Relaxed structures from a DFT study of these cases:
- an O vacancy with added 2 F near the interface of amorphous SiO2 on amorphous InGaZnO4 (model 2)
- an O vacancy near the interface of amorphous SiO2 on amorphous InGaZnO4 (model 2)

They can include metastable forms and reference structures, such as a clean host or a free molecule. Learned potentials proposed many of the starting structures, and made any amorphous part.

A periodic cell (F2Ga20In20O149Si35Zn20, charge +2), relaxed in r2SCAN:
246
Lattice="11 0 0 0 11 0 0 0 26.7144" pbc="T T T"
O 3.463 9.048 0.141
Zn 9.03 1.153 0.214
O 6.989 1.504 0.199
In 8.658 5.936 0.274
O 7.288 4.045 0.538
Zn 10.787 3.419 0.662
O 6.859 6.906 0.713
Zn 5.833 0.212 0.902
O 9.669 10.52 1.049
O 6.538 9.418 1.058
Ga 2.49 10.495 1.082
Zn 2.639 7.586 1.261
O 9.655 7.831 1.417
Zn 2.392 2.496 1.708
O 3.97 6.274 1.674
O 4.181 0.076 1.776
O 9.547 2.375 1.845
O 1.393 9.163 1.833
O 1.072 4.02 2.039
O 1.595 0.824 2.199
O 9.183 5.31 2.232
In 8.351 9.256 2.313
Zn 10.544 0.689 2.474
In 5.759 6.633 2.548
Zn 10.695 6.679 2.535
In 7.901 3.443 2.574
O 3.573 3.308 2.93
O 1.523 6.851 2.961
In 2.845 5.218 3.152
O 6.628 2.022 3.413
Ga 4.591 10.273 3.42
O 7.452 7.62 3.487
O 6.765 5.054 3.642
O 8.984 10.832 3.579
Ga 1.651 8.624 3.66
O 3.549 8.778 3.713
In 0.036 3.597 3.78
O 6.399 10.199 3.782
Ga 8.49 5.96 3.926
Zn 4.824 2.391 4.021
Zn 1.929 0.855 4.324
O 0.139 1.61 4.251
O 4.443 6.239 4.392
O 3.886 0.612 4.501
Ga 7.343 0.694 4.491
O 9.149 4.052 4.467
O 10.048 6.772 4.513
O 0.902 10.025 4.657
O 1.537 4.645 5.057
Zn 6.896 8.657 5.148
Zn 10.083 0.021 5.199
Ga 5.728 5.137 5.326
Ga 3.736 7.693 5.435
O 4.57 3.629 5.602
O 1.81 7.788 5.552
O 8.676 1.303 5.709
O 5.05 8.99 5.97
Ga 2.758 3.632 6.11
O 6.658 6.723 6.123
O 8.369 9.55 6.08
O 6.222 0.956 6.235
O 2.309 1.819 6.211
In 0.261 6.321 6.168
O 7.042 4.221 6.407
In 4.358 0.022 6.51
In 9.05 3.261 6.457
Ga 1.115 9.462 6.493
O 10.996 10.975 6.94
O 3.99 6.646 7.015
O 9.552 5.311 7.152
Zn 6.137 2.7 7.255
Ga 7.738 5.793 7.333
O 2.707 9.911 7.274
Zn 7.883 0.389 7.351
Ga 0.894 1.502 7.412
O 10.884 3.026 7.468
Zn 5.564 7.723 7.508
O 10.891 8.319 7.467
Ga 9.064 8.822 7.596
O 2.805 4.096 7.881
O 7.998 2.282 8.149
O 1.085 6.084 8.2
Ga 2.982 5.947 8.36
O 8.197 7.399 8.367
O 4.446 0.646 8.571
Zn 0.056 4.487 8.759
O 8.382 10.12 8.783
Zn 3.379 2.505 8.851
O 5.383 3.083 8.987
O 5.427 8.774 9.028
O 1.709 1.452 9.067
O 7.188 5.235 9.069
In 3.545 9.73 9.189
Ga 0.676 7.824 9.254
O 2.586 7.761 9.543
Ga 8.599 2.693 9.839
O 4.158 5.752 9.812
Ga 8.715 6.161 9.828
Ga 5.656 4.663 9.936
O 0.5 9.584 10.046
O 9.983 1.508 10.111
Zn 9.817 10.571 10.057
O 9.482 4.375 10.178
O 10.332 7.063 10.237
In 7.01 8.922 10.331
In 5.279 1.33 10.459
Ga 0.708 1.996 10.5
O 3.704 2.672 10.82
O 1.047 3.831 10.779
O 7.34 2.137 11.098
Ga 3.703 7.093 11.135
O 3.501 10.626 11.062
O 7.888 7.112 11.187
O 6.089 10.611 11.314
O 8.715 9.738 11.531
Ga 2.738 3.952 11.64
In 1.573 10.134 11.747
O 5.913 4.742 11.755
O 5.318 7.879 11.842
Zn 10.572 4.65 11.934
O 0.921 1.125 12.083
O 2.985 5.707 12.24
In 9.66 7.962 12.26
O 2.723 8.29 12.274
In 7.588 0.369 12.502
Zn 6.951 3.396 12.676
O 10.826 6.317 12.796
In 6.699 6.413 12.789
In 4.399 9.65 12.78
Zn 1.488 7.082 13.215
O 0.321 9.061 13.302
O 2.607 3.422 13.396
O 6.168 1.865 13.477
O 8.116 4.748 13.5
O 10.37 3.486 13.613
O 9.007 0.768 13.829
O 8.188 7.584 13.83
O 2.447 10.509 13.79
In 0.972 2.105 13.895
O 5.665 10.502 14.16
In 3.465 5.08 14.278
O 5.276 6.241 14.394
Si 1.145 9.873 14.488
Si 9.193 4.123 14.577
Si 5.626 1.015 14.762
O 0.178 0.099 14.978
Si 9.532 0.025 15.135
O 2.184 6.53 15.095
O 4.157 1.519 15.23
O 8.962 9.537 15.299
O 8.31 3.062 15.427
Si 8.179 8.138 15.355
O 4.036 8.267 15.593
O 1.673 2.517 15.723
O 9.864 5.066 15.731
Si 5.304 7.259 15.697
O 6.609 8.169 15.775
O 1.442 8.938 15.758
O 6.615 1.186 16.043
Si 3.195 2.424 16.145
O 3.928 3.987 16.138
Si 2.539 7.801 16.074
O 9.205 0.827 16.488
Si 7.999 1.898 16.503
O 8.887 7.284 16.506
O 5.093 6.245 16.939
Si 9.416 5.876 17.073
Si 4.662 4.769 17.429
O 3.202 1.975 17.679
O 2.583 7.591 17.656
O 5.928 3.936 17.9
O 8.252 5.105 17.891
O 7.985 2.466 18.009
O 10.582 6.203 18.143
O 0.807 0.762 18.357
Si 7.422 3.88 18.53
O 3.603 4.858 18.616
Si 2.038 1.78 18.782
O 1.377 3.184 19.238
Si 2.591 7.951 19.241
O 9.891 9.779 19.186
Si 10.882 0.055 19.502
O 3.025 9.47 19.563
Si 10.855 6.573 19.708
O 1.133 7.551 19.791
O 2.897 1.108 19.983
O 3.652 7.04 20.029
O 7.416 3.932 20.145
Si 3.766 5.445 20.129
O 9.95 1.169 20.243
O 9.669 7.449 20.417
O 0.098 5.161 20.492
Si 9.26 9.02 20.523
Si 1.227 3.993 20.636
O 0.949 10.532 20.618
Si 2.548 10.649 20.581
O 5.225 5.186 20.696
O 7.655 9.098 20.84
O 2.624 4.736 21.009
Si 6.488 4.476 21.357
O 7.726 0.63 21.648
Si 9.353 0.638 21.661
O 0.956 2.878 21.772
O 9.759 10.023 21.753
Si 7.171 10.13 22.034
O 5.576 9.991 22.127
O 3.113 10.608 22.076
O 7.266 5.591 22.228
O 5.933 3.282 22.29
O 9.973 1.517 22.858
Si 4.41 10.666 23.013
Si 0.38 2.269 23.142
O 8.608 7.644 23.348
Si 8.207 6.104 23.408
O 4.945 1.128 23.469
O 9.482 5.154 23.507
Si 5.353 2.672 23.649
O 7.725 9.963 23.561
O 1.332 1.259 24.01
O 3.987 3.397 24.209
O 0.258 3.47 24.183
O 0.883 5.917 24.364
Si 8.714 8.946 24.351
O 4.013 9.891 24.373
Si 10.648 4.891 24.581
O 6.503 2.936 24.79
F 7.404 5.872 24.805
O 3.069 7.386 24.771
O 10.136 9.535 24.822
Si 2.002 6.351 25.428
Si 3.932 8.628 25.362
O 5.445 8.095 25.546
Si 1.2 1.256 25.631
F 9.781 7.029 25.615
Si 3.477 3.539 25.735
O 7.942 8.671 25.768
O 2.771 4.976 25.958
O 10.085 4.648 26.103
O 10.794 1.781 26.239
O 2.381 2.368 26.247
O 1.541 10.802 26.235
Si 6.398 2.982 26.411
Si 6.637 8.288 26.582
O 4.778 3.204 26.701
O 1.272 7.129 26.655
In 10.832 8.892 26.675

A periodic cell (F2Ga20In20O149Si35Zn20, charge +3, net moment 1 μB), relaxed in r2SCAN:
246
Lattice="11 0 0 0 11 0 0 0 26.7144" pbc="T T T"
O 3.46 9.025 0.144
Zn 9.029 1.18 0.21
O 6.998 1.506 0.198
In 8.652 5.923 0.265
O 7.287 4.043 0.536
Zn 10.8 3.423 0.653
O 6.863 6.902 0.729
Zn 5.839 0.21 0.881
O 6.523 9.409 1.064
Ga 2.501 10.492 1.067
O 9.648 10.533 1.053
Zn 2.646 7.583 1.274
O 9.668 7.842 1.429
Zn 2.395 2.487 1.697
O 3.971 6.268 1.681
O 4.19 0.067 1.761
O 1.412 9.156 1.837
O 9.565 2.381 1.853
O 1.081 4.024 2.035
O 1.591 0.809 2.183
O 9.187 5.314 2.228
In 8.332 9.233 2.311
Zn 10.558 0.688 2.479
Zn 10.704 6.677 2.533
In 7.909 3.446 2.567
In 5.764 6.622 2.559
O 3.552 3.29 2.955
O 1.54 6.858 2.951
In 2.847 5.205 3.154
O 6.629 2.026 3.399
Ga 4.612 10.267 3.405
O 7.456 7.612 3.505
O 9.033 10.806 3.541
O 6.777 5.051 3.655
Ga 1.672 8.626 3.672
O 3.573 8.767 3.707
In 0.038 3.582 3.765
O 6.427 10.201 3.781
Ga 8.507 5.953 3.926
Zn 4.832 2.392 4.017
Zn 1.942 0.84 4.301
O 0.156 1.6 4.251
O 4.462 6.229 4.402
O 3.899 0.606 4.478
Ga 7.32 0.714 4.501
O 9.159 4.05 4.464
O 10.068 6.764 4.516
O 0.929 10.02 4.661
O 1.546 4.636 5.058
Zn 10.085 0.005 5.206
Zn 6.911 8.657 5.162
Ga 5.75 5.139 5.342
Ga 3.754 7.689 5.432
O 4.596 3.619 5.618
O 1.823 7.776 5.554
O 8.672 1.294 5.677
O 5.06 8.989 5.973
Ga 2.773 3.613 6.099
O 8.405 9.545 6.081
O 6.213 0.953 6.228
O 2.347 1.795 6.23
In 0.282 6.307 6.168
O 6.687 6.736 6.167
In 9.057 3.239 6.441
O 7.065 4.232 6.422
In 4.342 0.035 6.491
Ga 1.133 9.457 6.496
O 3.993 6.639 7.016
O 0 10.951 6.951
Zn 6.126 2.705 7.233
O 9.587 5.281 7.157
Zn 7.871 0.383 7.335
O 2.721 9.908 7.278
Ga 0.909 1.474 7.404
Ga 7.779 5.793 7.352
O 10.888 2.99 7.462
Zn 5.557 7.72 7.51
O 10.928 8.315 7.505
Ga 9.107 8.837 7.602
O 2.794 4.089 7.87
O 7.993 2.273 8.136
O 1.089 6.09 8.239
Ga 2.984 5.924 8.348
O 8.334 7.375 8.41
O 4.462 0.657 8.562
Zn 0.059 4.467 8.72
Zn 3.371 2.493 8.829
O 8.375 10.116 8.783
O 5.389 3.098 8.977
O 5.437 8.758 9.039
O 1.714 1.416 9.069
O 7.175 5.28 9.086
In 3.573 9.753 9.184
Ga 0.712 7.825 9.277
O 2.605 7.799 9.554
Ga 8.574 2.686 9.822
O 4.136 5.747 9.819
Ga 5.645 4.672 9.93
Ga 8.711 6.152 9.879
O 9.975 1.53 10.115
O 0.445 9.556 10.102
Zn 9.803 10.606 10.05
O 9.459 4.375 10.177
In 7.012 8.957 10.33
In 5.268 1.349 10.449
O 10.4 7.031 10.365
Ga 0.713 1.992 10.48
O 3.708 2.717 10.797
O 1.036 3.829 10.756
O 7.32 2.155 11.094
Ga 3.718 7.114 11.122
O 3.505 10.666 11.054
O 7.917 7.158 11.212
O 6.077 10.631 11.317
O 8.69 9.803 11.544
Ga 2.727 3.987 11.616
O 5.911 4.772 11.747
In 1.587 10.154 11.74
O 5.335 7.892 11.842
Zn 10.517 4.518 11.91
O 0.901 1.13 12.074
O 2.96 5.744 12.237
In 9.614 8.078 12.305
O 2.75 8.331 12.255
In 7.551 0.412 12.524
O 10.871 6.333 12.536
Zn 6.931 3.418 12.667
In 6.698 6.428 12.792
In 4.417 9.68 12.763
Zn 1.533 7.119 13.182
O 0.333 8.988 13.329
O 2.592 3.44 13.367
O 6.142 1.905 13.486
O 8.134 4.751 13.47
O 10.392 3.528 13.63
O 8.998 0.816 13.822
O 2.415 10.52 13.779
In 0.989 2.096 13.886
O 8.236 7.538 13.86
O 5.671 10.535 14.154
In 3.452 5.077 14.281
O 5.266 6.23 14.387
Si 1.132 9.869 14.498
Si 9.185 4.142 14.584
Si 5.611 1.045 14.771
O 0.151 0.092 14.952
Si 9.507 0.05 15.123
O 2.145 6.552 15.053
O 4.134 1.525 15.229
O 8.921 9.563 15.244
O 8.318 3.08 15.435
Si 8.175 8.149 15.37
O 4.02 8.252 15.582
O 1.659 2.531 15.714
O 9.834 5.134 15.704
Si 5.292 7.249 15.691
O 6.596 8.162 15.742
O 1.442 8.958 15.778
O 6.603 1.222 16.047
O 3.909 3.993 16.141
Si 2.522 7.801 16.073
Si 3.176 2.429 16.155
O 9.187 0.832 16.485
Si 7.993 1.917 16.514
O 8.89 7.34 16.547
O 5.088 6.24 16.935
Si 9.398 5.907 17.082
Si 4.652 4.767 17.436
O 2.569 7.566 17.648
O 3.182 1.971 17.681
O 5.919 3.93 17.897
O 8.222 5.126 17.866
O 7.992 2.487 18.015
O 10.569 6.193 18.151
O 0.794 0.753 18.362
Si 7.413 3.897 18.532
O 3.596 4.854 18.622
Si 2.024 1.77 18.792
O 1.368 3.178 19.242
Si 2.579 7.941 19.237
O 9.88 9.768 19.194
Si 10.871 0.044 19.509
O 3.01 9.462 19.551
Si 10.845 6.564 19.718
O 1.122 7.542 19.788
O 2.888 1.096 19.986
O 3.642 7.035 20.026
O 7.415 3.959 20.144
Si 3.756 5.441 20.138
O 9.94 1.159 20.25
O 9.66 7.439 20.426
O 0.088 5.152 20.499
Si 9.25 9.011 20.532
Si 1.219 3.985 20.64
O 0.939 10.52 20.623
Si 2.539 10.635 20.581
O 5.214 5.186 20.706
O 7.646 9.086 20.848
O 2.613 4.731 21.015
Si 6.482 4.482 21.364
O 7.716 0.621 21.654
Si 9.343 0.629 21.668
O 0.95 2.865 21.773
O 9.748 10.013 21.764
Si 7.158 10.122 22.035
O 5.564 9.979 22.127
O 3.103 10.59 22.077
O 7.255 5.595 22.244
O 5.935 3.276 22.287
O 9.964 1.506 22.865
Si 4.401 10.656 23.013
Si 0.375 2.254 23.141
Si 8.21 6.103 23.412
O 8.618 7.643 23.365
O 4.937 1.119 23.469
O 9.485 5.151 23.503
Si 5.351 2.663 23.644
O 7.703 9.957 23.569
O 1.327 1.242 24.009
O 3.986 3.389 24.208
O 0.26 3.455 24.185
O 0.881 5.907 24.371
Si 8.695 8.95 24.359
O 4.011 9.88 24.379
Si 10.649 4.876 24.573
O 6.5 2.93 24.787
F 7.422 5.87 24.821
O 3.066 7.369 24.772
O 10.11 9.561 24.848
Si 2.003 6.334 25.433
Si 3.93 8.61 25.356
Si 1.198 1.24 25.628
F 9.797 7.042 25.639
O 5.441 8.073 25.551
Si 3.478 3.524 25.732
O 7.935 8.663 25.779
O 2.767 4.958 25.966
O 10.079 4.641 26.095
O 10.798 1.774 26.246
O 2.385 2.347 26.248
O 1.534 10.781 26.231
Si 6.397 2.981 26.406
Si 6.628 8.276 26.589
O 4.777 3.194 26.705
O 1.281 7.116 26.665
In 10.84 8.858 26.665

A periodic cell (F2Ga20In20O149Si35Zn20), relaxed in r2SCAN:
246
Lattice="11 0 0 0 11 0 0 0 26.7144" pbc="T T T"
In 0.003 9.076 0.119
O 7.003 1.55 0.203
In 8.51 5.974 0.239
O 3.488 9.061 0.171
Zn 9.043 1.201 0.278
O 7.295 4.069 0.517
Zn 10.719 3.579 0.636
O 6.694 6.939 0.745
O 6.864 9.544 0.827
Zn 5.917 0.221 0.966
O 9.745 10.575 1.049
Ga 2.551 10.542 1.124
Zn 2.642 7.571 1.253
O 9.677 7.805 1.297
Zn 2.353 2.568 1.746
O 3.938 6.25 1.7
O 4.254 0.06 1.783
O 9.549 2.459 1.841
O 1.424 9.205 1.838
O 1.024 4.096 2.041
O 1.644 0.862 2.196
O 9.103 5.354 2.193
In 8.451 9.275 2.297
Zn 10.576 0.749 2.484
Zn 10.677 6.636 2.462
In 7.877 3.476 2.591
In 5.698 6.666 2.604
O 3.537 3.347 2.979
O 1.478 6.868 2.966
In 2.809 5.253 3.198
O 6.603 2.029 3.376
O 7.448 7.657 3.457
Ga 4.572 10.283 3.458
O 8.931 10.844 3.572
O 6.733 5.083 3.656
Ga 1.638 8.621 3.662
O 3.54 8.776 3.707
O 6.378 10.208 3.734
In 0.017 3.621 3.79
Ga 8.464 5.998 3.915
Zn 4.815 2.413 4.031
Zn 1.919 0.857 4.295
O 0.153 1.657 4.269
O 4.42 6.267 4.422
O 3.869 0.639 4.495
Ga 7.356 0.698 4.453
O 9.126 4.101 4.455
O 10.031 6.797 4.482
O 0.918 10.037 4.638
O 1.514 4.655 5.082
Zn 6.879 8.702 5.117
Zn 10.079 0.113 5.175
Ga 5.704 5.151 5.347
Ga 3.713 7.726 5.463
O 4.546 3.653 5.609
O 1.791 7.791 5.558
O 8.632 1.369 5.674
O 5.031 9.022 5.962
Ga 2.74 3.629 6.132
In 0.235 6.341 6.147
O 6.655 6.741 6.112
O 8.299 9.582 6.104
O 6.176 0.97 6.224
O 2.342 1.809 6.273
O 7.019 4.236 6.419
In 4.303 0.078 6.511
In 9.03 3.266 6.45
Ga 1.079 9.489 6.477
O 10.972 10.976 6.949
O 3.985 6.671 7.029
O 9.536 5.323 7.15
Zn 7.858 0.401 7.302
Zn 6.139 2.692 7.268
Ga 7.72 5.802 7.331
O 2.688 9.89 7.257
Ga 0.878 1.492 7.418
O 10.884 3.032 7.448
O 10.855 8.321 7.444
Zn 5.575 7.754 7.485
Ga 9.034 8.843 7.581
O 2.785 4.12 7.895
O 8.023 2.282 8.145
O 1.06 6.099 8.188
Ga 2.966 5.96 8.358
O 8.175 7.416 8.367
O 4.419 0.623 8.577
Zn 0.035 4.495 8.726
O 8.357 10.133 8.785
Zn 3.331 2.508 8.856
O 5.385 3.066 9.001
O 5.405 8.737 9.047
O 1.666 1.425 9.084
O 7.173 5.248 9.07
Ga 0.647 7.816 9.226
In 3.533 9.717 9.165
O 2.563 7.75 9.536
Ga 8.585 2.698 9.825
O 4.149 5.749 9.809
Ga 8.701 6.168 9.816
Ga 5.638 4.645 9.919
O 0.482 9.574 10.021
Zn 9.813 10.573 10.024
O 9.949 1.505 10.163
O 9.47 4.381 10.167
O 10.316 7.061 10.234
In 7.025 8.936 10.288
In 5.258 1.342 10.425
Ga 0.683 1.988 10.506
O 3.664 2.635 10.84
O 1.023 3.819 10.798
O 3.474 10.597 11.046
O 7.335 2.147 11.104
Ga 3.681 7.08 11.12
O 7.865 7.111 11.181
O 6.074 10.614 11.293
O 8.711 9.726 11.516
Ga 2.719 3.917 11.645
O 5.889 4.73 11.749
In 1.551 10.114 11.722
Zn 10.559 4.667 11.916
O 5.286 7.857 11.854
O 0.896 1.099 12.085
O 2.961 5.686 12.225
In 9.639 7.938 12.248
O 2.688 8.265 12.26
In 7.601 0.384 12.434
Zn 6.907 3.382 12.678
In 4.376 9.635 12.738
In 6.666 6.404 12.769
O 10.762 6.294 12.851
Zn 1.446 7.051 13.162
O 0.296 9.056 13.281
O 2.561 3.419 13.414
O 6.154 1.825 13.468
O 8.06 4.726 13.543
O 10.327 3.46 13.594
O 8.966 0.667 13.839
O 8.147 7.557 13.829
O 2.434 10.489 13.778
In 0.932 2.091 13.878
O 5.567 10.467 14.173
In 3.433 5.082 14.254
O 5.254 6.218 14.403
Si 1.133 9.851 14.464
Si 9.162 4.08 14.575
Si 5.583 0.982 14.742
O 0.162 0.064 14.971
O 2.145 6.512 15.072
Si 9.524 10.933 15.13
O 4.144 1.557 15.236
O 9.008 9.43 15.338
O 8.304 2.974 15.396
Si 8.151 8.072 15.361
O 4.004 8.248 15.592
O 1.607 2.454 15.725
Si 5.274 7.246 15.695
O 1.418 8.922 15.745
O 9.833 4.98 15.771
O 6.579 8.158 15.781
O 6.591 1.101 16.016
Si 2.503 7.774 16.045
Si 3.131 2.421 16.135
O 3.799 4.012 16.149
O 9.181 0.729 16.479
Si 7.982 1.801 16.454
O 8.793 7.172 16.52
O 5.047 6.242 16.948
Si 9.381 5.796 17.106
Si 4.654 4.74 17.389
O 5.959 3.864 17.614
O 2.534 7.534 17.627
O 3.142 1.969 17.671
O 7.972 2.356 17.962
O 8.264 5.002 17.968
O 10.545 6.18 18.164
O 0.727 0.811 18.437
Si 7.356 3.755 18.439
O 3.755 4.767 18.702
Si 2.008 1.791 18.805
Si 2.572 7.927 19.199
O 1.4 3.206 19.294
O 9.857 9.798 19.294
O 2.992 9.46 19.488
Si 10.845 0.075 19.599
Si 10.847 6.562 19.723
O 1.124 7.545 19.779
O 2.895 1.093 19.969
O 7.128 3.677 20.013
O 3.656 7.037 19.975
Si 3.838 5.457 20.179
O 9.917 1.151 20.401
O 9.681 7.441 20.444
O 0.126 5.172 20.522
Si 2.561 10.623 20.545
Si 9.289 9.003 20.641
O 0.963 10.526 20.65
Si 1.262 4.022 20.688
O 5.274 5.303 20.835
O 2.664 4.764 21.039
O 7.699 9.053 21.009
Si 6.477 4.357 21.328
Si 9.39 0.596 21.842
O 0.974 2.924 21.841
O 9.83 9.986 21.876
O 7.771 0.528 21.96
O 3.195 10.544 22.001
O 7.618 5.168 22.057
O 5.794 3.22 22.257
Si 7.229 9.999 22.273
O 5.636 9.914 22.355
O 10.034 1.527 22.988
Si 4.388 10.638 23.063
Si 0.421 2.336 23.233
Si 8.091 6.074 23.345
F 6.717 6.991 23.269
O 9.082 7.422 23.397
O 4.869 1.114 23.508
O 9.449 5.068 23.526
Si 5.287 2.658 23.657
O 7.826 9.698 23.76
O 1.382 1.32 24.081
O 3.94 3.405 24.229
O 0.346 3.55 24.277
O 0.871 6.051 24.319
Si 8.913 8.672 24.392
O 3.839 9.923 24.393
Si 10.657 4.981 24.524
O 6.458 2.913 24.773
O 3.174 7.367 24.834
F 7.579 5.59 24.913
O 10.259 9.31 24.946
Si 2 6.405 25.416
Si 3.963 8.675 25.393
O 5.547 8.359 25.483
Si 1.219 1.326 25.703
O 8.147 8.037 25.747
Si 3.466 3.584 25.761
O 2.71 4.998 25.947
O 10.172 5 26.115
O 10.806 1.885 26.268
O 2.405 2.406 26.31
O 1.542 10.859 26.293
Si 6.394 3.01 26.396
Si 6.736 8.274 26.526
O 1.262 7.186 26.629
O 4.786 3.282 26.706

A periodic cell (F2Ga20In20O149Si35Zn20), relaxed in r2SCAN:
246
Lattice="11 0 0 0 11 0 0 0 26.7144" pbc="T T T"
In 10.991 9.045 0.049
O 7.135 1.419 0.093
O 3.53 9.037 0.154
In 8.572 6.02 0.286
O 7.397 3.997 0.454
Zn 10.677 3.489 0.603
O 6.689 6.879 0.741
O 6.864 9.501 0.852
Zn 5.98 0.238 0.997
Ga 2.573 10.516 1.1
O 9.811 10.515 1.144
Zn 2.657 7.562 1.26
O 9.704 7.768 1.254
Zn 2.356 2.565 1.744
O 3.952 6.25 1.708
O 4.287 0.036 1.755
O 1.453 9.169 1.798
O 1.071 4.11 1.97
O 1.66 0.848 2.136
O 9.71 2.591 2.051
O 9.106 5.366 2.217
In 8.476 9.262 2.326
Zn 10.531 0.796 2.429
Zn 10.682 6.638 2.494
In 7.897 3.465 2.574
In 5.703 6.656 2.626
O 3.595 3.352 2.91
O 1.482 6.859 2.975
In 2.802 5.228 3.183
O 6.617 2.003 3.323
Ga 4.581 10.274 3.441
O 7.46 7.649 3.456
Ga 1.653 8.615 3.647
O 8.923 10.838 3.602
In 10.967 3.583 3.679
O 6.739 5.065 3.654
O 3.552 8.767 3.696
O 6.381 10.201 3.73
Zn 4.832 2.412 4.001
Ga 8.469 5.985 3.953
Zn 1.935 0.827 4.237
O 0.209 1.65 4.277
Ga 7.361 0.695 4.448
O 4.424 6.259 4.428
O 3.871 0.64 4.462
O 9.141 4.149 4.496
O 10.027 6.838 4.491
O 0.936 10.023 4.622
O 1.516 4.628 5.048
Zn 6.874 8.706 5.117
Zn 10.113 0.159 5.153
Ga 5.706 5.14 5.348
Ga 3.721 7.721 5.464
O 4.548 3.64 5.58
O 1.803 7.784 5.561
O 8.637 1.387 5.664
O 5.026 9.028 5.962
Ga 2.74 3.618 6.112
In 0.255 6.318 6.122
O 6.672 6.741 6.101
O 8.269 9.591 6.13
O 6.173 0.976 6.207
O 2.395 1.789 6.309
O 7.018 4.237 6.43
In 4.28 0.109 6.497
In 9.05 3.272 6.454
Ga 1.085 9.482 6.465
O 10.982 10.977 6.933
O 4.007 6.674 7.037
O 9.549 5.326 7.171
Zn 7.867 0.395 7.284
Zn 6.154 2.683 7.271
Ga 7.724 5.802 7.335
O 2.688 9.895 7.258
Ga 0.9 1.483 7.416
O 10.862 8.325 7.447
O 10.903 3.024 7.453
Zn 5.592 7.769 7.479
Ga 9.044 8.845 7.581
O 2.803 4.119 7.875
O 8.036 2.275 8.145
O 1.075 6.103 8.18
Ga 2.977 5.952 8.351
O 8.181 7.419 8.369
O 4.434 0.62 8.576
Zn 0.023 4.51 8.704
Zn 3.337 2.509 8.845
O 8.374 10.135 8.795
O 5.395 3.064 9.001
O 1.673 1.421 9.092
O 7.174 5.255 9.078
O 5.418 8.732 9.057
Ga 0.657 7.818 9.221
In 3.547 9.717 9.159
O 2.573 7.758 9.545
Ga 8.592 2.702 9.824
O 4.138 5.736 9.821
Ga 8.707 6.175 9.815
Ga 5.638 4.644 9.919
O 0.491 9.571 10.036
Zn 9.833 10.582 10.023
O 9.954 1.514 10.182
O 9.477 4.387 10.164
O 10.329 7.059 10.234
In 7.047 8.954 10.281
In 5.259 1.338 10.425
Ga 0.692 1.997 10.507
O 3.672 2.64 10.835
O 1.035 3.823 10.815
O 3.493 10.598 11.048
O 7.339 2.158 11.107
Ga 3.681 7.086 11.122
O 7.877 7.127 11.181
O 6.093 10.62 11.309
O 8.731 9.743 11.528
Ga 2.736 3.926 11.645
In 1.569 10.118 11.728
O 5.884 4.739 11.754
Zn 10.572 4.686 11.904
O 5.287 7.856 11.863
O 0.91 1.104 12.087
O 2.961 5.695 12.238
In 9.654 7.948 12.243
O 2.699 8.274 12.277
In 7.632 0.405 12.429
Zn 6.902 3.389 12.675
In 4.402 9.645 12.738
In 6.674 6.417 12.763
O 10.77 6.304 12.86
Zn 1.455 7.058 13.171
O 0.301 9.061 13.298
O 2.594 3.417 13.418
O 6.159 1.83 13.481
O 8.068 4.742 13.52
O 10.336 3.475 13.596
O 8.988 0.744 13.84
O 8.15 7.582 13.828
O 2.438 10.5 13.789
In 0.945 2.106 13.869
O 5.589 10.463 14.197
In 3.45 5.084 14.256
O 5.269 6.216 14.416
Si 1.138 9.86 14.475
Si 9.166 4.104 14.559
Si 5.597 0.982 14.754
O 0.165 0.071 14.991
O 2.165 6.51 15.096
Si 9.524 10.993 15.131
O 4.145 1.523 15.252
O 8.943 9.513 15.32
O 8.287 3.031 15.406
Si 8.161 8.114 15.352
O 4.027 8.239 15.633
O 1.615 2.466 15.721
O 9.84 5.015 15.746
Si 5.291 7.228 15.715
O 6.602 8.127 15.821
O 1.438 8.929 15.755
O 6.595 1.144 16.038
Si 3.137 2.405 16.135
Si 2.517 7.778 16.064
O 3.848 3.978 16.15
O 9.192 0.797 16.485
Si 7.982 1.859 16.468
O 8.895 7.26 16.495
O 5.069 6.212 16.963
Si 9.378 5.841 17.065
Si 4.615 4.735 17.421
O 3.118 1.954 17.677
O 2.534 7.545 17.651
O 5.877 3.871 17.857
O 8.178 5.092 17.858
O 7.971 2.436 17.975
O 10.517 6.144 18.177
O 0.71 0.752 18.434
Si 7.375 3.838 18.474
O 3.589 4.82 18.642
Si 1.976 1.756 18.796
Si 2.544 7.918 19.226
O 1.337 3.157 19.291
O 9.846 9.738 19.307
O 2.969 9.443 19.537
Si 10.823 0.026 19.598
Si 10.819 6.536 19.726
O 1.085 7.532 19.785
O 2.859 1.078 19.976
O 3.601 7.016 20.034
O 7.363 3.862 20.086
Si 3.754 5.424 20.144
O 9.879 1.099 20.385
O 0.096 5.144 20.528
O 9.646 7.392 20.472
Si 9.244 8.958 20.647
Si 2.527 10.618 20.575
Si 1.216 3.976 20.683
O 5.222 5.2 20.709
O 0.929 10.509 20.678
O 2.627 4.702 21.037
O 7.652 9.04 20.977
Si 6.483 4.429 21.315
Si 9.34 0.547 21.823
O 0.918 2.893 21.845
O 7.723 0.505 21.91
O 9.781 9.935 21.895
O 3.144 10.569 22.04
O 7.361 5.498 22.136
O 5.919 3.244 22.245
O 5.577 9.864 22.266
Si 7.177 9.979 22.255
O 9.987 1.466 22.974
Si 4.393 10.629 23.04
Si 0.376 2.263 23.221
Si 8.287 6.059 23.303
O 8.605 7.606 23.253
O 4.95 1.097 23.429
O 9.651 5.228 23.394
Si 5.389 2.63 23.627
O 7.698 9.732 23.77
O 1.368 1.275 24.051
O 4.046 3.371 24.211
O 0.2 3.446 24.281
O 1.076 5.848 24.314
O 3.891 9.918 24.391
Si 10.75 4.956 24.531
Si 8.885 8.777 24.473
O 6.583 2.868 24.717
F 7.517 5.688 24.687
O 3.24 7.336 24.805
F 10.362 7.88 24.822
O 9.687 10.047 25.232
Si 2.136 6.323 25.439
Si 4.001 8.656 25.382
O 5.579 8.302 25.454
Si 1.252 1.275 25.684
Si 3.58 3.499 25.758
O 8.122 8.001 25.762
O 2.894 4.946 25.981
O 10.14 4.973 26.058
O 2.45 2.356 26.247
O 1.57 10.787 26.233
O 10.825 1.783 26.28
Zn 9.152 0.574 26.351
Si 6.529 2.893 26.351
O 1.336 7.121 26.597
Si 6.725 8.238 26.554
O 4.904 3.119 26.663
